Relaxed point defects in Ga7AlAs8 (F-43m)

Each is one defect in a periodic cell, named by the atoms that it adds and removes. Nearby atoms may have rearranged, and its site needn't be the most stable one. Unless it was free, the lattice is the bulk crystal's, which may come from another functional.

Cu in place of one Ga atom (Al4As32CuGa27, charge -2), relaxed in r2SCAN:
64
Lattice="0 11.3375 0 -11.3375 0 0 0 0 11.3375" pbc="T T T"
Ga -2.817 2.81 0.039
Al -0.006 5.659 0.002
Ga -8.529 8.522 0.038
Al -5.677 11.333 0.003
Cu -0.012 11.327 0.01
As -7.099 1.414 1.417
As -1.359 1.38 1.351
As -9.922 4.239 1.416
As -4.255 4.261 1.414
As -7.077 7.083 1.413
As -1.408 7.104 1.408
As -4.233 9.93 1.408
As -9.959 9.978 1.351
Ga -2.796 0.06 2.791
Ga -5.671 2.831 2.826
Ga -0.045 2.809 2.808
Ga -8.505 5.666 2.826
Ga -2.825 5.683 2.824
Ga -11.279 8.542 2.791
Ga -5.655 8.512 2.822
Ga -8.53 11.291 2.809
As -9.927 1.411 4.245
As -9.923 7.083 4.249
As -1.412 9.927 4.226
As -4.255 1.413 4.251
As -7.091 4.245 4.251
As -1.415 4.259 4.251
As -4.259 7.079 4.253
As -7.078 9.921 4.25
Ga -2.827 8.511 5.65
Ga -5.669 0.004 5.668
Ga -8.511 2.825 5.671
Ga -2.829 2.83 5.667
Ga -11.334 5.67 5.668
Al -5.676 5.662 5.67
Ga -8.508 8.509 5.666
Al -0.005 11.332 5.667
As -7.091 1.404 7.092
As -1.418 1.413 7.092
As -9.934 4.246 7.09
As -4.256 4.246 7.084
As -7.092 7.082 7.084
As -1.421 7.084 7.078
As -9.925 9.919 7.092
As -4.254 9.918 7.077
Ga -8.547 0.042 8.539
Ga -11.294 2.791 8.539
Ga -5.67 2.826 8.51
Ga -8.513 5.668 8.508
Ga -2.833 5.664 8.504
Ga -5.674 8.506 8.503
Ga -0.046 8.524 8.525
Ga -2.813 11.293 8.524
As -4.25 1.406 9.925
As -7.094 4.245 9.929
As -1.419 4.238 9.918
As -9.931 7.087 9.925
As -4.252 7.087 9.92
As -7.099 9.919 9.919
As -9.998 1.339 9.993
As -1.358 9.98 9.957
Ga -8.544 2.792 11.289
Ga -5.669 5.669 11.327
Ga -2.796 8.543 11.281

Cu in place of one Ga atom (Al4As32CuGa27, atomic moments summing to 1.3 μB), relaxed in r2SCAN:
64
Lattice="0 11.3375 0 -11.3375 0 0 0 0 11.3375" pbc="T T T"
Cu -0.001 0 0
Al -0.012 5.663 0.004
Al -5.676 11.325 0.004
As -7.093 1.42 1.402
As -1.385 1.353 1.388
As -9.918 4.244 1.403
As -4.245 4.243 1.417
As -7.094 7.093 1.416
As -1.421 7.087 1.414
As -4.25 9.917 1.414
As -9.985 9.953 1.388
Ga -8.523 0.008 2.807
Ga -2.828 0.013 2.823
Ga -11.33 2.814 2.807
Ga -5.675 2.834 2.826
Ga -8.503 5.664 2.826
Ga -2.833 5.677 2.829
Ga -11.325 8.509 2.822
Ga -5.661 8.505 2.829
As -1.421 4.244 4.241
As -7.093 9.918 4.242
As -1.418 9.919 4.245
As -9.932 1.405 4.259
As -4.256 1.42 4.25
As -7.087 4.251 4.25
As -9.919 7.081 4.251
As -4.259 7.08 4.259
Ga -5.672 0.014 5.664
Ga -8.503 2.835 5.661
Ga -2.832 2.835 5.669
Ga -11.325 5.665 5.664
Al -5.672 5.666 5.67
Ga -8.502 8.506 5.669
Ga -2.83 8.507 5.659
Al -0.012 11.325 5.674
As -7.088 1.418 7.083
As -1.412 1.42 7.09
As -9.92 4.25 7.082
As -4.253 4.252 7.085
As -7.086 7.086 7.085
As -1.418 7.089 7.086
As -9.917 9.925 7.09
As -4.249 9.92 7.086
Ga -8.525 0.042 8.517
Ga -2.812 0.003 8.52
Ga -11.296 2.813 8.517
Ga -5.666 2.836 8.498
Ga -8.501 5.671 8.498
Ga -2.83 5.667 8.501
Ga -11.335 8.526 8.52
Ga -5.67 8.508 8.501
As -4.261 1.407 9.926
As -1.41 4.241 9.912
As -7.086 4.25 9.917
As -9.93 7.077 9.925
As -4.258 7.079 9.918
As -7.097 9.927 9.912
As -9.984 1.353 9.976
As -1.387 9.952 9.979
Ga -8.525 2.813 11.289
Ga -2.809 2.81 11.33
Ga -5.672 5.666 11.326
Ga -8.528 8.529 11.331
Ga -2.826 8.511 11.318

Cu in place of one Ga atom (Al4As32CuGa27, charge +2), relaxed in r2SCAN:
64
Lattice="0 11.3375 0 -11.3375 0 0 0 0 11.3375" pbc="T T T"
Al -0.013 5.666 0.009
Al -5.672 11.324 0.008
As -1.39 1.337 1.39
As -7.1 1.416 1.402
As -9.921 4.238 1.403
As -4.249 4.243 1.423
As -7.094 7.089 1.423
As -1.423 7.085 1.418
As -10 9.948 1.39
As -4.252 9.916 1.419
Ga -8.518 0.017 2.806
Ga -2.829 0 2.828
Ga -11.321 2.82 2.807
Ga -5.674 2.835 2.824
Ga -8.503 5.665 2.824
Ga -2.831 5.679 2.828
Ga -5.659 8.507 2.827
Ga -0.001 8.509 2.827
As -4.255 1.417 4.249
As -7.09 4.248 4.247
As -1.427 4.244 4.245
As -9.921 7.083 4.249
As -7.094 9.911 4.245
As -9.933 1.405 4.257
As -4.263 7.076 4.257
As -1.423 9.914 4.25
Ga -5.668 0.024 5.666
Ga -8.497 2.841 5.658
Ga -2.828 2.836 5.669
Ga -11.315 5.669 5.666
Al -5.67 5.667 5.667
Ga -8.501 8.509 5.669
Ga -2.832 8.505 5.655
Al -0.013 11.325 5.668
As -7.088 1.421 7.083
As -1.409 1.417 7.093
As -4.252 4.247 7.085
As -9.917 4.25 7.084
As -7.09 7.086 7.086
As -1.428 7.088 7.09
As -9.922 9.928 7.092
As -4.249 9.91 7.089
Ga -8.518 0.042 8.509
Ga -2.81 0.016 8.513
Ga -11.295 2.821 8.51
Ga -5.661 2.84 8.495
Ga -8.497 5.676 8.495
Ga -2.829 5.665 8.499
Ga -11.322 8.528 8.514
Ga -5.672 8.51 8.5
As -4.26 1.404 9.93
As -7.089 4.249 9.913
As -1.407 4.238 9.915
As -9.933 7.077 9.929
As -4.253 7.084 9.917
As -7.1 9.93 9.915
As -9.994 1.344 9.984
As -1.391 9.946 9.991
Cu 0 0 11.332
Ga -8.519 2.819 11.29
Ga -2.807 2.819 11.318
Ga -5.669 5.668 11.31
Ga -8.52 8.53 11.318
Ga -2.828 8.51 11.335

Cu in place of one Ga atom (Al4As32CuGa27, charge -1, atomic moments summing to 0.7 μB), relaxed in r2SCAN:
64
Lattice="0 11.3375 0 -11.3375 0 0 0 0 11.3375" pbc="T T T"
Cu -0.001 -0.001 0.028
Ga -2.83 2.829 0.024
Al -0.011 5.659 -0.001
Ga -8.508 8.508 0.024
Al -5.678 11.327 0
As -1.405 1.37 1.341
As -9.967 9.933 1.341
As -7.096 1.419 1.403
As -9.918 4.242 1.403
As -4.258 4.258 1.418
As -7.08 7.08 1.418
As -1.413 7.088 1.415
As -4.25 9.925 1.415
Ga -2.819 0.044 2.804
Ga -5.675 2.835 2.829
Ga -0.018 2.804 2.785
Ga -8.502 5.662 2.83
Ga -2.833 5.679 2.832
Ga -11.294 8.52 2.804
Ga -5.659 8.505 2.832
Ga -8.534 11.32 2.786
As -9.939 1.399 4.236
As -1.416 4.242 4.237
As -7.096 9.921 4.237
As -1.411 9.927 4.225
As -4.259 1.417 4.253
As -7.091 4.245 4.254
As -9.92 7.079 4.253
As -4.255 7.082 4.264
Ga -5.67 0.006 5.667
Ga -8.513 2.825 5.659
Ga -2.83 2.834 5.67
Ga -11.331 5.668 5.667
Al -5.673 5.665 5.672
Ga -8.504 8.507 5.67
Ga -2.82 8.518 5.656
Al -0.011 11.327 5.67
As -7.092 1.408 7.081
As -1.41 1.421 7.091
As -9.93 4.245 7.081
As -4.255 4.251 7.083
As -7.087 7.083 7.083
As -1.413 7.098 7.091
As -9.916 9.928 7.091
As -4.239 9.925 7.091
Ga -8.528 0.044 8.536
Ga -2.803 0.005 8.541
Ga -11.294 2.809 8.536
Ga -5.672 2.833 8.5
Ga -8.505 5.666 8.5
Ga -2.829 5.668 8.501
Ga -11.332 8.535 8.541
Ga -5.669 8.51 8.501
As -4.264 1.416 9.927
As -7.089 4.25 9.92
As -1.421 4.243 9.914
As -9.921 7.073 9.928
As -4.255 7.083 9.915
As -7.094 9.917 9.914
As -9.994 1.344 9.979
As -1.379 9.959 9.984
Ga -8.533 2.805 11.286
Ga -5.67 5.668 11.335
Ga -2.822 8.516 11.321

Cu in place of one Ga atom (Al4As32CuGa27, charge +1, atomic moments summing to 0.7 μB), relaxed in r2SCAN:
64
Lattice="0 11.3375 0 -11.3375 0 0 0 0 11.3375" pbc="T T T"
Cu 0.001 0.001 0.004
Al -0.013 5.665 0.004
Al -5.673 11.324 0.004
As -1.402 1.344 1.373
As -7.099 1.416 1.398
As -9.922 4.239 1.398
As -4.251 4.245 1.42
As -7.091 7.087 1.421
As -1.422 7.083 1.416
As -9.993 9.936 1.373
As -4.255 9.916 1.416
Ga -8.521 0.011 2.802
Ga -2.829 0.008 2.825
Ga -11.327 2.817 2.802
Ga -5.674 2.837 2.828
Ga -8.501 5.664 2.828
Ga -2.832 5.679 2.833
Ga -11.329 8.509 2.824
Ga -5.658 8.507 2.834
As -9.939 1.399 4.248
As -4.256 1.418 4.247
As -7.09 4.248 4.249
As -1.426 4.239 4.239
As -9.92 7.081 4.247
As -7.098 9.913 4.239
As -1.418 9.919 4.244
As -4.26 7.078 4.26
Ga -5.667 0.022 5.666
Ga -8.501 2.836 5.658
Ga -2.829 2.836 5.673
Ga -11.317 5.67 5.666
Al -5.67 5.669 5.673
Ga -8.502 8.509 5.672
Ga -2.826 8.512 5.659
Al -0.012 11.325 5.675
As -7.09 1.416 7.078
As -1.409 1.42 7.093
As -9.921 4.248 7.078
As -4.252 4.25 7.084
As -7.089 7.086 7.085
As -1.423 7.089 7.086
As -9.917 9.928 7.094
As -4.248 9.915 7.087
Ga -8.516 0.045 8.521
Ga -2.807 0.017 8.525
Ga -11.293 2.822 8.521
Ga -5.664 2.839 8.496
Ga -8.498 5.672 8.497
Ga -2.827 5.669 8.503
Ga -11.322 8.531 8.525
Ga -5.669 8.51 8.503
As -4.264 1.408 9.924
As -1.414 4.24 9.913
As -7.085 4.251 9.911
As -9.929 7.075 9.923
As -4.257 7.081 9.915
As -7.099 9.923 9.912
As -9.993 1.346 9.977
As -1.393 9.946 9.987
Ga -8.518 2.82 11.289
Ga -2.816 2.822 11.332
Ga -5.669 5.668 11.327
Ga -8.515 8.521 11.333
Ga -2.829 8.509 11.334
